Relaxed crystal structures

Gd3GaO6 (Cmc21), relaxed in PBE:
{"group": "Cmc2_1", "cell": {"a": 9.048, "b": 11.352, "c": 5.513}, "sites": [["Gd", "4a", 0, 0.1028, 0], ["Gd", "8b", 0.1936, 0.3942, 0.0455], ["Ga", "4a", 0, 0.3074, 0.5781], ["O", "4a", 0, 0.2852, 0.2438], ["O", "4a", 0, 0.4595, 0.717], ["O", "8b", 0.1567, 0.2367, 0.7525], ["O", "8b", 0.1599, 0.0152, 0.2744]]}

CaGdAlO4 (I4mm), relaxed in PBE:
{"group": "I4mm", "cell": {"a": 3.691, "c": 11.971}, "sites": [["Al", "2a", 0, 0, 0], ["Ca", "2a", 0, 0, 0.3624], ["Gd", "2a", 0, 0, 0.648], ["O", "2a", 0, 0, 0.1737], ["O", "2a", 0, 0, 0.8372], ["O", "4b", 0, 0.5, 0.0104]]}

Gd2O2Te (I4/mmm), relaxed in PBE:
{"group": "I4/mmm", "cell": {"a": 3.977, "c": 12.682}, "sites": [["Gd", "4e", 0, 0, 0.3387], ["O", "4d", 0, 0.5, 0.25], ["Te", "2a", 0, 0, 0]]}

GdLu3O6 (R3), relaxed in PBE:
{"group": "R3", "cell": {"a": 5.734, "c": 15.078}, "sites": [["Gd", "3a", 0, 0, 0.358], ["Lu", "3a", 0, 0, 0.1409], ["Lu", "3a", 0, 0, 0.6385], ["Lu", "3a", 0, 0, 0.8531], ["O", "9b", 0.2967, -0.004, 0.2444], ["O", "9b", 0.7028, -0.016, 0.7458]]}

Gd2Y4O9 (C2/m), relaxed in PBE:
{"group": "C2/m", "cell": {"a": 14.143, "b": 3.524, "c": 8.717, "beta": 100.59}, "sites": [["Y", "4i", 0.1349, 0.5, 0.489], ["Gd", "4i", 0.1904, 0.5, 0.138], ["Y", "4i", 0.4682, 0.5, 0.1872], ["O", "4i", 0.1264, 0, 0.2843], ["O", "4i", 0.3263, 0.5, 0.0327], ["O", "4i", 0.2937, 0.5, 0.3802], ["O", "4i", 0.4699, 0, 0.3422], ["O", "2b", 0, 0.5, 0]]}

LaGdSc2O6 (Pmc21), relaxed in PBE:
{"group": "Pmc2_1", "cell": {"a": 8.085, "b": 5.601, "c": 5.808}, "sites": [["Gd", "2a", 0, 0.7328, 0.058], ["La", "2b", 0.5, 0.7628, 0.9514], ["Sc", "4c", 0.2438, 0.2467, 0.0012], ["O", "2a", 0, 0.8748, 0.4482], ["O", "2b", 0.5, 0.6513, 0.5348], ["O", "4c", 0.1836, 0.449, 0.3015], ["O", "4c", 0.3017, 0.0539, 0.6983]]}

GdYSc2O6 (Pmc21), relaxed in PBE:
{"group": "Pmc2_1", "cell": {"a": 8, "b": 5.479, "c": 5.755}, "sites": [["Gd", "2a", 0, 0.7308, 0.059], ["Y", "2b", 0.5, 0.7693, 0.938], ["Sc", "4c", 0.252, 0.2505, -0.001], ["O", "2a", 0, 0.8729, 0.4481], ["O", "2b", 0.5, 0.6188, 0.5576], ["O", "4c", 0.1859, 0.4421, 0.3044], ["O", "4c", 0.3194, 0.0567, 0.6944]]}

LiGdO2 (Pnma), relaxed in PBE:
{"group": "Pnma", "cell": {"a": 11.416, "b": 3.45, "c": 5.344}, "sites": [["Gd", "4c", 0.1405, 0.25, 1.0447], ["Li", "4c", 0.9344, 0.25, 0.4045], ["O", "4c", 0.7975, 0.25, 0.1991], ["O", "4c", 0.9728, 0.25, 0.7558]]}

GdAuSc2O4 (P4/mmm), relaxed in PBE:
{"group": "P4/mmm", "cell": {"a": 3.788, "c": 8.648}, "sites": [["Gd", "1a", 0, 0, 0], ["Sc", "2h", 0.5, 0.5, 0.2568], ["O", "4i", 0, 0.5, 0.1671], ["Au", "1b", 0, 0, 0.5]]}

GdYSc2O6 (Pmc21), relaxed in PBE:
{"group": "Pmc2_1", "cell": {"a": 3.603, "b": 6.241, "c": 12.291}, "sites": [["Gd", "2a", 0, -0.0025, 0.02], ["Y", "2b", 0.5, 0.5028, 0.984], ["Sc", "2a", 0, 0.3396, 0.2498], ["Sc", "2b", 0.5, 0.8375, 0.2544], ["O", "2a", 0, 0.0052, 0.2347], ["O", "2b", 0.5, 0.5045, 0.2704], ["O", "2a", 0, 0.3169, 0.4163], ["O", "2a", 0, 0.3543, 0.0827], ["O", "2b", 0.5, 0.8473, 0.4215], ["O", "2b", 0.5, 0.8089, 0.0884]]}
